Relaxed surfaces of Ni3In17Au6Ga (P31m)

Miller indices refer to the conventional cell with roughly a = 7.8 Å, c = 11.1 Å. A slab's termination, or an adsorbate's site, needn't be the most stable one. Unless it was free, the lattice is the bulk crystal's, which may come from another functional.

A (0001) slab (6 Au, 1 Ga, 17 In and 3 Ni atoms), relaxed in r2SCAN with the first 15 atoms held:
27
Lattice="7.8144 0 0 -3.9072 6.7674 0 0 0 23.6597" pbc="T T F"
In 3.907 2.256 5.719
In 0 4.512 5.719
Ga 0 0 6.16
Au 5.28 0 6.795
Au 1.267 2.195 6.795
Au -2.64 4.572 6.795
In 2.672 0 7.944
In -1.336 2.314 7.944
In 2.571 4.454 7.944
In 5.224 0 9.796
In 1.295 2.244 9.796
In -2.612 4.524 9.796
Ni 2.609 0 10.566
Ni -1.305 2.26 10.566
Ni 2.603 4.508 10.566
In 0 0 11.381
In 3.907 2.256 11.366
In 0 4.512 11.366
In 2.609 0 13.185
In -1.305 2.26 13.185
In 2.603 4.508 13.185
Au 0 0 14.333
Au 3.907 2.256 14.358
Au 0 4.512 14.358
In 5.215 0 15.459
In 1.299 2.251 15.459
In -2.608 4.517 15.459

A (0001) slab with CO2H added as an adsorbate (6 Au, 1 C, 1 Ga, 1 H, 17 In, 3 Ni and 2 O atoms), relaxed in r2SCAN with the first 15 atoms held:
31
Lattice="7.8144 0 0 -3.9072 6.7674 0 0 0 23.6597" pbc="T T F"
In 5.216 0 5.717
In 1.299 2.25 5.717
In -2.608 4.517 5.717
Au 0 0 6.849
Au 3.907 2.256 6.821
Au 0 4.512 6.821
In 2.611 0 7.985
In -1.306 2.261 7.985
In 2.602 4.506 7.985
In 0 0 9.812
In 3.907 2.256 9.832
In 0 4.512 9.832
Ni 2.609 0 10.594
Ni -1.305 2.26 10.594
Ni 2.603 4.508 10.594
In 5.218 0.001 11.329
In 1.297 2.247 11.335
In -2.608 4.519 11.341
In 2.616 0 13.198
In -1.311 2.277 13.203
In 2.598 4.494 13.198
Au 1.334 6.761 14.243
Au 1.294 2.229 14.269
Au 5.181 4.555 14.287
Ga 7.803 0.011 14.955
In 3.939 2.242 15.399
In -0.013 4.51 15.382
C -0.096 0.292 16.978
O 6.873 0.94 17.546
O -2.985 6.47 17.654
H -3.107 6.69 18.594

A (0001) slab with CO2H added as an adsorbate (6 Au, 1 C, 1 Ga, 1 H, 17 In, 3 Ni and 2 O atoms), relaxed in r2SCAN with the first 15 atoms held:
31
Lattice="7.8144 0 0 -3.9072 6.7674 0 0 0 23.6597" pbc="T T F"
In 3.907 2.256 5.719
In 0 4.512 5.719
Ga 0 0 6.16
Au 5.28 0 6.795
Au 1.267 2.195 6.795
Au -2.64 4.572 6.795
In 2.672 0 7.944
In -1.336 2.314 7.944
In 2.571 4.454 7.944
In 5.224 0 9.796
In 1.295 2.244 9.796
In -2.612 4.524 9.796
Ni 2.609 0 10.566
Ni -1.305 2.26 10.566
Ni 2.603 4.508 10.566
In 0.01 0 11.349
In 3.907 2.254 11.305
In -0.001 4.512 11.315
In -1.294 2.247 13.156
In 2.601 4.526 13.155
In -1.295 6.763 13.163
Au 3.906 2.295 14.219
Au 0.021 0 14.296
Au 0.002 4.469 14.259
In 5.201 0.006 15.233
In -2.589 4.52 15.43
In 1.353 2.222 15.459
C 4.601 0.059 17.399
O 3.524 0.427 17.797
O 1.652 6.373 18.242
H 1.284 6.419 19.143

A (0001) slab with CO2H added as an adsorbate (6 Au, 1 C, 1 Ga, 1 H, 17 In, 3 Ni and 2 O atoms), relaxed in r2SCAN with the first 15 atoms held:
31
Lattice="7.8144 0 0 -3.9072 6.7674 0 0 0 23.6597" pbc="T T F"
In 5.216 0 5.717
In 1.299 2.25 5.717
In -2.608 4.517 5.717
Au 0 0 6.849
Au 3.907 2.256 6.821
Au 0 4.512 6.821
In 2.611 0 7.985
In -1.306 2.261 7.985
In 2.602 4.506 7.985
In 0 0 9.812
In 3.907 2.256 9.832
In 0 4.512 9.832
Ni 2.609 0 10.594
Ni -1.305 2.26 10.594
Ni 2.603 4.508 10.594
In 5.201 4.523 11.297
In 1.293 2.242 11.353
In 1.317 6.763 11.359
In 2.662 0.023 13.191
In 6.49 2.262 13.194
In 2.554 4.449 13.192
Au 5.156 4.51 14.165
Au 1.253 2.22 14.339
Au 1.407 6.761 14.348
Ga -3.832 6.722 15.002
In 3.896 2.225 15.438
In -0.134 4.671 15.454
O -3.64 6.536 16.922
O -1.469 5.923 17.109
C -2.585 6.195 17.565
H -2.736 6.161 18.657

A (0001) slab with CO2H added as an adsorbate (6 Au, 1 C, 1 Ga, 1 H, 17 In, 3 Ni and 2 O atoms), relaxed in r2SCAN with the first 15 atoms held:
31
Lattice="7.8144 0 0 -3.9072 6.7674 0 0 0 23.6597" pbc="T T F"
In 3.907 2.256 5.719
In 0 4.512 5.719
Ga 0 0 6.16
Au 5.28 0 6.795
Au 1.267 2.195 6.795
Au -2.64 4.572 6.795
In 2.672 0 7.944
In -1.336 2.314 7.944
In 2.571 4.454 7.944
In 5.224 0 9.796
In 1.295 2.244 9.796
In -2.612 4.524 9.796
Ni 2.609 0 10.566
Ni -1.305 2.26 10.566
Ni 2.603 4.508 10.566
In 0.006 0 11.279
In 3.897 2.26 11.343
In -0.01 4.507 11.342
In 6.459 2.264 13.147
In 2.551 4.504 13.147
In 2.682 0 13.167
Au 7.741 0 14.114
Au 3.929 2.302 14.369
Au 0.022 4.465 14.37
In 1.314 2.104 15.315
In -2.594 4.663 15.315
In 5.193 0 15.484
O 1.316 1.136 17.325
O -2.6 5.629 17.326
C 1.258 -0.001 17.858
H 1.157 0.001 18.957
